Relaxed structures: amorphous Ca0.6Zr0.4O1.02N0.25 on GaN

The learned potential PET-MAD made the insulator by melting and quenching. DFT then relaxed each cell, the stacks only partly.

A periodic stack with two interfaces, and hydrogen caps where the channel is cut (Ca30Ga120H18N134O58Zr20), relaxed in r2SCAN:
380
Lattice="9.5674 5.5237 0 -9.5674 5.5237 0 0 0 48.3619" pbc="T T T"
Ga -3.254 5.471 0.015
Ga 4.715 8.175 0.045
Ga -0.05 10.983 0.016
Ga -6.481 5.601 0.088
Ga -1.607 8.244 0.13
Ga 4.764 2.767 0.351
N -0.027 1.792 0.591
N -4.87 4.589 0.593
N -1.635 4.605 0.599
N 1.507 4.611 0.624
N 4.756 4.606 0.618
N 6.363 7.32 0.603
N 0.064 7.415 0.571
N 3.129 1.905 0.674
N -3.225 7.306 0.687
N 3.178 7.295 0.731
N -1.635 10.094 0.668
N 1.556 10.137 0.661
Ga 1.593 4.617 2.539
Ga -3.188 1.84 2.57
Ga -0.004 1.84 2.555
Ga 3.16 1.848 2.645
Ga -4.795 4.593 2.581
Ga -1.585 4.6 2.557
Ga 4.767 4.641 2.585
Ga 7.966 4.609 2.612
Ga 3.181 7.346 2.601
Ga 0.032 7.362 2.556
Ga 1.582 10.115 2.603
Ga -3.184 7.348 2.654
N 0 0 3.237
N -4.784 2.762 3.237
N -1.595 2.762 3.237
N 1.595 2.762 3.237
N 4.784 2.762 3.237
N -6.378 5.524 3.237
N -3.189 5.524 3.237
N 0 5.524 3.237
N 3.189 5.524 3.237
N 6.378 5.524 3.237
N -1.595 8.286 3.237
N 1.595 8.286 3.237
Ga 0 0 5.194
Ga -4.784 2.762 5.194
Ga -1.595 2.762 5.194
Ga 1.595 2.762 5.194
Ga 4.784 2.762 5.194
Ga -6.378 5.524 5.194
Ga -3.189 5.524 5.194
Ga 0 5.524 5.194
Ga 3.189 5.524 5.194
Ga 6.378 5.524 5.194
Ga -1.595 8.286 5.194
Ga 1.595 8.286 5.194
N -3.189 1.841 5.835
N 0 1.841 5.835
N 3.189 1.841 5.835
N -7.973 4.603 5.835
N -4.784 4.603 5.835
N -1.595 4.603 5.835
N 1.595 4.603 5.835
N 4.784 4.603 5.835
N 7.973 4.603 5.835
N -3.189 7.365 5.835
N 0 7.365 5.835
N 3.189 7.365 5.835
Ga -3.189 1.841 7.792
Ga 0 1.841 7.792
Ga 3.189 1.841 7.792
Ga -7.973 4.603 7.792
Ga -4.784 4.603 7.792
Ga -1.595 4.603 7.792
Ga 1.595 4.603 7.792
Ga 4.784 4.603 7.792
Ga 7.973 4.603 7.792
Ga -3.189 7.365 7.792
Ga 0 7.365 7.792
Ga 3.189 7.365 7.792
N 0 0 8.432
N -4.784 2.762 8.432
N -1.595 2.762 8.432
N 1.595 2.762 8.432
N 4.784 2.762 8.432
N -6.378 5.524 8.432
N -3.189 5.524 8.432
N 0 5.524 8.432
N 3.189 5.524 8.432
N 6.378 5.524 8.432
N -1.595 8.286 8.432
N 1.595 8.286 8.432
Ga 0 0 10.389
Ga -4.784 2.762 10.389
Ga -1.595 2.762 10.389
Ga 1.595 2.762 10.389
Ga 4.784 2.762 10.389
Ga -6.378 5.524 10.389
Ga -3.189 5.524 10.389
Ga 0 5.524 10.389
Ga 3.189 5.524 10.389
Ga 6.378 5.524 10.389
Ga -1.595 8.286 10.389
Ga 1.595 8.286 10.389
N -3.189 1.841 11.029
N 0 1.841 11.029
N 3.189 1.841 11.029
N -7.973 4.603 11.029
N -4.784 4.603 11.029
N -1.595 4.603 11.029
N 1.595 4.603 11.029
N 4.784 4.603 11.029
N 7.973 4.603 11.029
N -3.189 7.365 11.029
N 0 7.365 11.029
N 3.189 7.365 11.029
H -3.189 1.841 12.049
H 0 1.841 12.049
H 3.189 1.841 12.049
H -7.973 4.603 12.049
H -1.595 4.603 12.049
H 4.784 4.603 12.049
H -3.189 7.365 12.049
H 0 7.365 12.049
H 3.189 7.365 12.049
H -3.189 1.841 16.009
H 0 1.841 16.009
H 3.189 1.841 16.009
H -7.973 4.603 16.009
H -1.595 4.603 16.009
H 4.784 4.603 16.009
H -3.189 7.365 16.009
H 0 7.365 16.009
H 3.189 7.365 16.009
N -3.189 1.841 17.029
N 0 1.841 17.029
N 3.189 1.841 17.029
N -7.973 4.603 17.029
N -4.784 4.603 17.029
N -1.595 4.603 17.029
N 1.595 4.603 17.029
N 4.784 4.603 17.029
N 7.973 4.603 17.029
N -3.189 7.365 17.029
N 0 7.365 17.029
N 3.189 7.365 17.029
Ga 0 0 17.669
Ga -4.784 2.762 17.669
Ga -1.595 2.762 17.669
Ga 1.595 2.762 17.669
Ga 4.784 2.762 17.669
Ga -6.378 5.524 17.669
Ga -3.189 5.524 17.669
Ga 0 5.524 17.669
Ga 3.189 5.524 17.669
Ga 6.378 5.524 17.669
Ga -1.595 8.286 17.669
Ga 1.595 8.286 17.669
N 0 0 19.626
N -4.784 2.762 19.626
N -1.595 2.762 19.626
N 1.595 2.762 19.626
N 4.784 2.762 19.626
N -6.378 5.524 19.626
N -3.189 5.524 19.626
N 0 5.524 19.626
N 3.189 5.524 19.626
N 6.378 5.524 19.626
N -1.595 8.286 19.626
N 1.595 8.286 19.626
Ga -3.189 1.841 20.266
Ga 0 1.841 20.266
Ga 3.189 1.841 20.266
Ga -7.973 4.603 20.266
Ga -4.784 4.603 20.266
Ga -1.595 4.603 20.266
Ga 1.595 4.603 20.266
Ga 4.784 4.603 20.266
Ga 7.973 4.603 20.266
Ga -3.189 7.365 20.266
Ga 0 7.365 20.266
Ga 3.189 7.365 20.266
N -3.189 1.841 22.223
N 0 1.841 22.223
N 3.189 1.841 22.223
N -7.973 4.603 22.223
N -4.784 4.603 22.223
N -1.595 4.603 22.223
N 1.595 4.603 22.223
N 4.784 4.603 22.223
N 7.973 4.603 22.223
N -3.189 7.365 22.223
N 0 7.365 22.223
N 3.189 7.365 22.223
Ga 0 0 22.863
Ga -4.784 2.762 22.863
Ga -1.595 2.762 22.863
Ga 1.595 2.762 22.863
Ga 4.784 2.762 22.863
Ga -6.378 5.524 22.863
Ga -3.189 5.524 22.863
Ga 0 5.524 22.863
Ga 3.189 5.524 22.863
Ga 6.378 5.524 22.863
Ga -1.595 8.286 22.863
Ga 1.595 8.286 22.863
N 0 0 24.82
N -4.784 2.762 24.82
N -1.595 2.762 24.82
N 1.595 2.762 24.82
N 4.784 2.762 24.82
N -6.378 5.524 24.82
N -3.189 5.524 24.82
N 0 5.524 24.82
N 3.189 5.524 24.82
N 6.378 5.524 24.82
N -1.595 8.286 24.82
N 1.595 8.286 24.82
Ga 0.012 1.878 25.43
Ga -7.942 4.596 25.444
Ga 0.002 7.364 25.449
Ga -1.615 10.112 25.427
Ga -3.193 1.846 25.465
Ga 3.189 1.855 25.507
Ga -4.775 4.602 25.475
Ga -1.594 4.611 25.491
Ga 1.6 4.59 25.496
Ga 4.784 4.597 25.465
Ga -3.194 7.368 25.489
Ga 3.203 7.365 25.489
N -3.172 1.848 27.392
N 0.053 1.863 27.378
N -4.745 4.614 27.409
N 1.622 4.558 27.434
N 4.827 4.601 27.387
N -3.164 7.394 27.438
N 0.036 7.381 27.374
N 3.231 7.398 27.445
N -1.571 10.113 27.407
N 3.216 1.866 27.455
N -7.918 4.633 27.474
N -1.564 4.622 27.455
Ga 0.012 0.028 27.666
Ga -1.564 2.735 28.049
Ga 0.068 5.547 28.008
Ga 6.399 5.543 28.027
Ga 1.613 8.273 28.042
Ga -4.717 2.792 28.115
Ga 4.805 2.788 28.109
Ga 3.226 5.513 28.052
Ga -6.271 5.578 28.096
Ga -3.174 5.554 28.088
Ga -1.549 8.266 28.084
Ga 1.618 2.713 28.287
O -1.458 2.579 29.818
N 3.287 5.458 29.898
O 6.433 5.478 29.852
O -6.135 5.575 29.948
O -3.223 5.606 29.922
O 0.221 5.696 29.872
O -1.343 8.185 29.898
O 1.492 8.392 29.889
O -4.589 2.941 29.962
O 4.868 2.869 29.971
N 1.618 2.601 30.179
Ca -1.449 4.504 30.741
Ca -8.033 4.859 30.834
Zr 1.747 4.514 30.919
Zr 4.932 4.745 30.945
Ca 3.246 7.461 31.05
Zr -4.726 4.629 31.246
Ca -3.03 7.539 31.203
Zr 0.083 7.502 31.209
Ca -2.806 1.719 31.251
Ca -6.183 7.394 31.505
O 1.529 6.466 32.184
N -6.304 4.02 32.334
O 0.169 4.021 32.312
O 3.209 3.96 32.271
O 4.848 6.384 32.27
O 0.145 9.237 32.346
O -3.036 3.747 32.365
O -1.315 6.411 32.393
O 6.123 3.879 32.506
N -4.216 6.231 32.771
O -1.345 1.191 33.029
Zr 0.324 2.227 33.147
Ca -1.58 10.057 33.439
Zr -2.656 5.317 33.606
Ca 4.584 4.681 33.919
Ca 4.449 8.044 33.926
N 2.041 1.349 33.991
Ca 0.527 5.515 33.978
Ca 1.653 9.819 33.951
Ca -5.34 6.23 34.731
O 0.2 3.239 34.838
O -4.015 4.248 35.141
Ca -2.237 1.628 35.308
O 5.255 6.358 35.272
O 2.61 8.313 35.254
O 8.843 5.37 35.502
N -1.549 5.743 35.477
Zr 2.2 2.886 35.556
O 4.261 2.986 35.594
O 1.998 4.988 35.901
Zr -2.759 4.715 36.779
Ca 1.221 7.59 36.756
Ca 4.06 5.624 36.928
Zr 0.392 0.415 37.044
Ca -5.799 3.688 36.997
N -1.831 2.957 37.075
Ca 0.062 4.206 37.063
Ca -3.727 8.081 37.167
N 1.509 2.175 37.299
O -4.546 5.855 37.339
O 1.552 9.883 37.288
O 5.925 4.685 38.053
O 2.993 7.343 38.141
O -1.585 5.452 38.63
O -1.026 8.464 38.721
O -0.52 0.306 38.828
O -4.069 3.685 39.015
Ca -1.816 2.643 39.339
Zr 7.409 4.672 39.328
O -3.752 7.562 39.334
Zr -4.629 5.56 39.459
Ca 1.468 9.449 39.538
Ca 1.872 2.06 39.744
O -6.567 5.6 39.692
Zr -1.728 6.953 39.899
Ca 4.482 7.39 39.859
O 6.765 6.333 40.473
O -0.042 2.921 40.781
O 3.456 2.663 41.185
O 3.085 8.705 41.151
N -2.382 9.114 41.179
N -3.477 5.963 41.308
O -0.232 6.986 41.347
O 4.17 5.868 41.48
Zr -4.196 7.946 41.511
O 0.552 10.117 41.51
Ca 2.154 6.76 41.978
Zr 5.916 5.516 42.249
Ca -0.206 1.18 42.325
Ca -0.176 4.606 42.37
Zr -0.705 8.807 42.487
Zr -7.154 4.398 42.642
Ca -3.493 4.048 42.795
O 5.165 3.726 43.132
O 6.169 7.231 43.236
Ca 2.76 3.312 43.287
O -7.578 6.24 43.274
O 1.665 5.283 43.505
O 1.338 8.455 43.47
O 8.193 5.019 43.609
O 0.291 2.772 43.785
O -5.41 4.371 43.863
O -1.742 4.862 44.054
O -1.479 7.957 44.184
Ca 1.802 6.743 45.309
Ca 1.2 0.962 45.382
Zr -1.902 6.372 45.447
Zr -0.283 3.709 45.471
Ca 6.061 7.194 45.487
Zr -1.653 9.764 45.519
Zr -5.394 4.553 45.856
N -0.233 5.719 46.337
N -1.682 2.684 46.377
O 1.336 2.918 46.47
O 6.481 5.236 46.455
O -3.548 5.537 46.462
N 4.196 8.093 46.523
N 2.773 8.616 46.532
O -0.121 10.531 46.504
O -6.555 5.968 46.603
O -1.963 8.117 46.673
Ga 3.099 5.517 47.979
Ga -1.625 2.733 48.242
Ga 1.527 2.823 48.315
Ga -0.02 5.564 48.269
Ga 1.786 8.329 48.296
Ga 6.348 5.464 48.35

A periodic stack with two interfaces, and hydrogen caps where the channel is cut (Ca30Ga120H18N134O58Zr20), relaxed in r2SCAN:
380
Lattice="9.5674 5.5237 0 -9.5674 5.5237 0 0 0 48.6747" pbc="T T T"
Ga -6.409 5.533 0.007
Ga 3.174 5.514 0.342
Ga 0.008 11.032 0.318
Ga -3.191 5.534 0.364
N -3.17 1.854 0.622
N 0.023 1.851 0.615
N -4.799 4.603 0.65
N -1.583 4.589 0.608
N 1.545 4.62 0.622
N 4.808 4.602 0.592
N 0.021 7.338 0.632
N -6.325 7.376 0.632
N -3.161 7.394 0.634
N 7.965 4.607 0.67
N 3.214 7.363 0.693
N 1.595 10.088 0.683
Ga -3.186 1.84 2.547
Ga 3.201 1.848 2.559
Ga 0.001 1.86 2.593
Ga -4.802 4.591 2.616
Ga -1.57 4.59 2.587
Ga 1.567 4.6 2.59
Ga 4.807 4.594 2.579
Ga 7.955 4.599 2.61
Ga -3.188 7.392 2.606
Ga 0.005 7.356 2.555
Ga 3.192 7.381 2.626
Ga 1.604 10.111 2.626
N 0 0 3.237
N -4.784 2.762 3.237
N -1.595 2.762 3.237
N 1.595 2.762 3.237
N 4.784 2.762 3.237
N -6.378 5.524 3.237
N -3.189 5.524 3.237
N 0 5.524 3.237
N 3.189 5.524 3.237
N 6.378 5.524 3.237
N -1.595 8.286 3.237
N 1.595 8.286 3.237
Ga 0 0 5.194
Ga -4.784 2.762 5.194
Ga -1.595 2.762 5.194
Ga 1.595 2.762 5.194
Ga 4.784 2.762 5.194
Ga -6.378 5.524 5.194
Ga -3.189 5.524 5.194
Ga 0 5.524 5.194
Ga 3.189 5.524 5.194
Ga 6.378 5.524 5.194
Ga -1.595 8.286 5.194
Ga 1.595 8.286 5.194
N -3.189 1.841 5.835
N 0 1.841 5.835
N 3.189 1.841 5.835
N -7.973 4.603 5.835
N -4.784 4.603 5.835
N -1.595 4.603 5.835
N 1.595 4.603 5.835
N 4.784 4.603 5.835
N 7.973 4.603 5.835
N -3.189 7.365 5.835
N 0 7.365 5.835
N 3.189 7.365 5.835
Ga -3.189 1.841 7.792
Ga 0 1.841 7.792
Ga 3.189 1.841 7.792
Ga -7.973 4.603 7.792
Ga -4.784 4.603 7.792
Ga -1.595 4.603 7.792
Ga 1.595 4.603 7.792
Ga 4.784 4.603 7.792
Ga 7.973 4.603 7.792
Ga -3.189 7.365 7.792
Ga 0 7.365 7.792
Ga 3.189 7.365 7.792
N 0 0 8.432
N -4.784 2.762 8.432
N -1.595 2.762 8.432
N 1.595 2.762 8.432
N 4.784 2.762 8.432
N -6.378 5.524 8.432
N -3.189 5.524 8.432
N 0 5.524 8.432
N 3.189 5.524 8.432
N 6.378 5.524 8.432
N -1.595 8.286 8.432
N 1.595 8.286 8.432
Ga 0 0 10.389
Ga -4.784 2.762 10.389
Ga -1.595 2.762 10.389
Ga 1.595 2.762 10.389
Ga 4.784 2.762 10.389
Ga -6.378 5.524 10.389
Ga -3.189 5.524 10.389
Ga 0 5.524 10.389
Ga 3.189 5.524 10.389
Ga 6.378 5.524 10.389
Ga -1.595 8.286 10.389
Ga 1.595 8.286 10.389
N -3.189 1.841 11.029
N 0 1.841 11.029
N 3.189 1.841 11.029
N -7.973 4.603 11.029
N -4.784 4.603 11.029
N -1.595 4.603 11.029
N 1.595 4.603 11.029
N 4.784 4.603 11.029
N 7.973 4.603 11.029
N -3.189 7.365 11.029
N 0 7.365 11.029
N 3.189 7.365 11.029
H -3.189 1.841 12.049
H 0 1.841 12.049
H 3.189 1.841 12.049
H -7.973 4.603 12.049
H -1.595 4.603 12.049
H 4.784 4.603 12.049
H -3.189 7.365 12.049
H 0 7.365 12.049
H 3.189 7.365 12.049
H -3.189 1.841 16.009
H 0 1.841 16.009
H 3.189 1.841 16.009
H -7.973 4.603 16.009
H -1.595 4.603 16.009
H 4.784 4.603 16.009
H -3.189 7.365 16.009
H 0 7.365 16.009
H 3.189 7.365 16.009
N -3.189 1.841 17.029
N 0 1.841 17.029
N 3.189 1.841 17.029
N -7.973 4.603 17.029
N -4.784 4.603 17.029
N -1.595 4.603 17.029
N 1.595 4.603 17.029
N 4.784 4.603 17.029
N 7.973 4.603 17.029
N -3.189 7.365 17.029
N 0 7.365 17.029
N 3.189 7.365 17.029
Ga 0 0 17.669
Ga -4.784 2.762 17.669
Ga -1.595 2.762 17.669
Ga 1.595 2.762 17.669
Ga 4.784 2.762 17.669
Ga -6.378 5.524 17.669
Ga -3.189 5.524 17.669
Ga 0 5.524 17.669
Ga 3.189 5.524 17.669
Ga 6.378 5.524 17.669
Ga -1.595 8.286 17.669
Ga 1.595 8.286 17.669
N 0 0 19.626
N -4.784 2.762 19.626
N -1.595 2.762 19.626
N 1.595 2.762 19.626
N 4.784 2.762 19.626
N -6.378 5.524 19.626
N -3.189 5.524 19.626
N 0 5.524 19.626
N 3.189 5.524 19.626
N 6.378 5.524 19.626
N -1.595 8.286 19.626
N 1.595 8.286 19.626
Ga -3.189 1.841 20.266
Ga 0 1.841 20.266
Ga 3.189 1.841 20.266
Ga -7.973 4.603 20.266
Ga -4.784 4.603 20.266
Ga -1.595 4.603 20.266
Ga 1.595 4.603 20.266
Ga 4.784 4.603 20.266
Ga 7.973 4.603 20.266
Ga -3.189 7.365 20.266
Ga 0 7.365 20.266
Ga 3.189 7.365 20.266
N -3.189 1.841 22.223
N 0 1.841 22.223
N 3.189 1.841 22.223
N -7.973 4.603 22.223
N -4.784 4.603 22.223
N -1.595 4.603 22.223
N 1.595 4.603 22.223
N 4.784 4.603 22.223
N 7.973 4.603 22.223
N -3.189 7.365 22.223
N 0 7.365 22.223
N 3.189 7.365 22.223
Ga 0 0 22.863
Ga -4.784 2.762 22.863
Ga -1.595 2.762 22.863
Ga 1.595 2.762 22.863
Ga 4.784 2.762 22.863
Ga -6.378 5.524 22.863
Ga -3.189 5.524 22.863
Ga 0 5.524 22.863
Ga 3.189 5.524 22.863
Ga 6.378 5.524 22.863
Ga -1.595 8.286 22.863
Ga 1.595 8.286 22.863
N 0 0 24.82
N -4.784 2.762 24.82
N -1.595 2.762 24.82
N 1.595 2.762 24.82
N 4.784 2.762 24.82
N -6.378 5.524 24.82
N -3.189 5.524 24.82
N 0 5.524 24.82
N 3.189 5.524 24.82
N 6.378 5.524 24.82
N -1.595 8.286 24.82
N 1.595 8.286 24.82
Ga -0.013 1.869 25.441
Ga -7.953 4.598 25.438
Ga -4.815 4.58 25.448
Ga -1.556 4.601 25.424
Ga 4.795 4.618 25.418
Ga -3.2 1.848 25.502
Ga 3.181 1.844 25.516
Ga 1.606 4.591 25.502
Ga -3.206 7.405 25.474
Ga -0.007 7.368 25.497
Ga -1.609 10.107 25.451
Ga 3.183 7.335 25.552
N 4.938 4.673 27.28
N -0.137 1.87 27.38
N 1.625 4.515 27.433
N -7.938 4.635 27.381
N -4.813 4.564 27.436
N -1.524 4.687 27.361
N -0.033 7.39 27.426
N -1.558 10.055 27.419
N 3.147 1.839 27.463
N -3.232 1.89 27.452
N -3.289 7.391 27.481
Ga -3.193 5.505 27.635
N 3.144 7.268 27.551
Ga 0.008 0.014 27.726
Ga 6.486 5.56 28.042
Ga -1.695 2.89 28.133
Ga 4.663 2.936 28.141
Ga 0.128 5.57 28.115
Ga 1.548 8.298 28.098
Ga 1.49 2.685 28.158
Ga 3.303 5.251 28.177
Ga -6.376 5.545 28.162
Ga -1.629 8.225 28.209
Ga 4.711 8.255 28.182
N 3.935 3.96 29.643
O -2.176 3.505 29.806
O 7.118 5.773 29.823
O 1.293 8.789 29.827
O 0.968 2.112 29.851
O 0.509 5.677 29.874
O -6.265 5.463 29.984
O -1.947 7.97 30.003
O 4.534 8.236 30.064
Ca -2.926 5.877 30.751
Ca 2.973 2.22 30.968
Zr 6.258 7.258 30.953
Ca -0.084 0.643 31.228
Ca -0.137 3.92 31.154
Ca 6.05 3.867 31.188
Zr 2.787 9.271 31.187
Ca 3.056 5.589 31.341
Ca 0.01 7.395 31.26
O -4.429 7.204 31.814
O 1.945 3.883 32.048
N 5.283 5.977 32
O 2.239 7.541 32.06
O -1.67 2.127 32.194
O -1.368 5.64 32.161
O 1.178 10.153 32.197
O -5.902 4.537 33.001
O 0.785 1.532 33.229
Zr -7.543 5.589 33.844
Zr -4.307 7.205 33.787
N -3.159 8.855 33.831
Zr -1.149 1.942 34.182
Ca 1.923 3.542 34.163
Ca 5.341 5.578 34.224
Ca -1.225 5.612 34.302
Ca 2.061 7.529 34.28
O -6.235 7.195 34.412
O -0.219 7.623 34.408
Ca -4.503 3.608 34.518
O 2.965 5.479 34.563
O 8.609 5.525 34.818
Zr -1.462 9.086 34.929
O -2.995 2.058 34.959
O -3.472 5.731 34.963
N -0.316 3.57 35.13
O -7.912 4.693 35.539
N 3.801 7.765 35.999
O 5.033 4.557 36.223
Zr 3.425 5.778 36.623
O -1.697 9.127 36.888
Ca -0.097 10.981 37.084
Zr -0.067 3.761 37.172
Ca -3.614 2.244 37.325
Ca 2.718 9.284 37.259
Ca -3.542 5.894 37.354
N 1.738 4.721 37.478
O 0.587 1.996 37.786
Ca 2.884 2.502 37.824
O -1.942 4.302 37.891
Zr 6.096 4.595 37.955
O 7.459 6.116 38.094
O -4.212 7.942 38.184
N 4.556 5.961 38.437
N -5.049 4.541 38.731
O 1.303 10.181 38.927
Ca 2.389 5.597 39.686
Ca -0.619 0.934 39.947
O 3.235 2.499 39.941
Zr -6.496 4.156 40.144
Ca -2.793 4.269 40.1
O 2.127 7.861 40.093
O 6.207 4.283 40.153
Zr -4.144 8.027 40.239
Ca -0.049 8.573 40.19
Ca 5.301 6.481 40.636
O -2.326 7.185 40.804
O -2.274 2.249 41.089
O -0.762 4.586 41.184
O -0.679 10.277 41.406
O -5.2 3.053 41.474
O 0.551 1.989 41.596
Zr 2.568 1.905 41.722
N 3.473 5.44 41.692
O -6.893 5.467 41.735
N -4.899 8.009 42.219
O -3.251 5.087 42.32
O 0.22 7.459 42.3
Zr -1.193 6.16 42.366
Ca -2.39 9.465 42.499
Zr -1.001 2.954 42.552
Ca 2.437 7.354 42.574
Zr -4.345 3.484 43.247
Ca -9.035 5.299 43.188
Zr 3.699 4.338 43.279
Zr -4.047 6.569 43.407
O 2.455 2.681 43.694
O -0.741 4.689 43.817
N -2.717 2.504 44.016
N -2.335 7.376 44.111
O -0.124 1.828 44.223
O 5.476 4.614 44.2
O 3.875 7.942 44.254
O 1.553 9.279 44.433
O 8.141 4.835 44.505
N -4.915 5.11 44.602
O 2.624 5.418 44.63
Ca 0.958 3.981 45.204
Zr -1.737 1.289 45.278
Ca 0.139 7.635 45.375
Ca -2.173 4.697 45.547
Zr -6.455 3.8 45.639
Ca 4.478 6.325 45.617
Zr -2.826 9.246 45.634
Ca -6.287 7.236 45.692
O -0.282 5.552 46.671
N 6.549 5.556 46.673
O -4.47 8.27 46.716
O -1.504 2.774 46.751
O 4.619 8.297 46.842
O 1.877 2.884 46.863
O -6.677 5.437 46.912
O 1.803 8.112 46.859
O -1.404 8.437 46.865
Ga -0.027 5.554 48.457
Ga 6.42 5.568 48.502
Ga -4.752 8.291 48.527
Ga -1.593 2.742 48.561
Ga 1.642 2.767 48.604
Ga 1.612 8.241 48.627
Ga -1.529 8.293 48.65
Ga 4.801 8.27 48.614
